Relaxed surfaces of Ac2Au2Pb (P4/mbm)

Miller indices refer to the conventional cell with roughly a = 8.5 Å, c = 4.2 Å. A slab's termination, or an adsorbate's site, needn't be the most stable one. Unless it was free, the lattice is the bulk crystal's, which may come from another functional.

A (201) slab (12 Ac, 12 Au and 6 Pb atoms), relaxed in r2SCAN:
30
Lattice="8.4556 0 0 0 11.8799 0 0 0 23.1813" pbc="T T F"
Au 7.331 2.073 8.178
Au 5.352 8.013 8.178
Pb 4.253 1.115 8.439
Ac 5.648 4.711 8.364
Pb 8.431 7.055 8.439
Ac 7.036 10.651 8.364
Ac 1.531 3.803 9.074
Ac 2.696 9.743 9.074
Au 1.107 0.609 9.271
Au 3.121 6.549 9.271
Au 7.454 5.054 10.848
Au 5.229 10.994 10.848
Ac 7.057 1.744 11.255
Ac 5.626 7.684 11.255
Pb 4.228 4.318 11.591
Pb 0 10.258 11.591
Ac 2.83 0.952 11.926
Ac 1.398 6.892 11.926
Au 1.002 3.581 12.333
Au 3.226 9.521 12.333
Au 5.335 2.087 13.911
Au 7.349 8.027 13.911
Ac 6.924 4.832 14.107
Ac 5.759 10.772 14.107
Pb 0.025 1.58 14.742
Pb 4.203 7.52 14.742
Ac 2.808 3.924 14.817
Ac 1.42 9.864 14.817
Au 3.104 0.623 15.003
Au 1.124 6.563 15.003

A (201) slab with H added as an adsorbate (12 Ac, 12 Au, 1 H and 6 Pb atoms), relaxed in r2SCAN with the first 16 atoms held:
31
Lattice="8.4556 0 0 0 11.8799 0 0 0 23.1813" pbc="T T F"
Au 7.331 2.073 6.928
Au 5.352 8.013 6.928
Ac 5.648 4.711 7.114
Ac 7.036 10.651 7.114
Pb 4.253 1.115 7.189
Pb 8.431 7.055 7.189
Ac 1.531 3.803 7.824
Ac 2.696 9.743 7.824
Au 1.107 0.609 8.021
Au 3.121 6.549 8.021
Au 7.454 5.054 9.598
Au 5.229 10.994 9.598
Ac 7.057 1.744 10.005
Ac 5.626 7.684 10.005
Pb 4.228 4.318 10.341
Pb 0 10.258 10.341
Ac 2.817 0.937 10.698
Ac 1.405 6.902 10.66
Au 1.026 3.609 11.08
Au 3.228 9.525 11.097
Au 5.336 2.083 12.633
Au 7.357 7.967 12.576
Ac 6.941 4.839 12.842
Ac 5.821 10.779 12.977
Pb 0.108 1.733 13.421
Pb 4.199 7.507 13.457
Ac 2.864 3.973 13.575
Au 1.148 6.589 13.742
Ac 1.345 9.902 13.651
Au 3.123 0.627 13.77
H 7.651 10.463 14.474
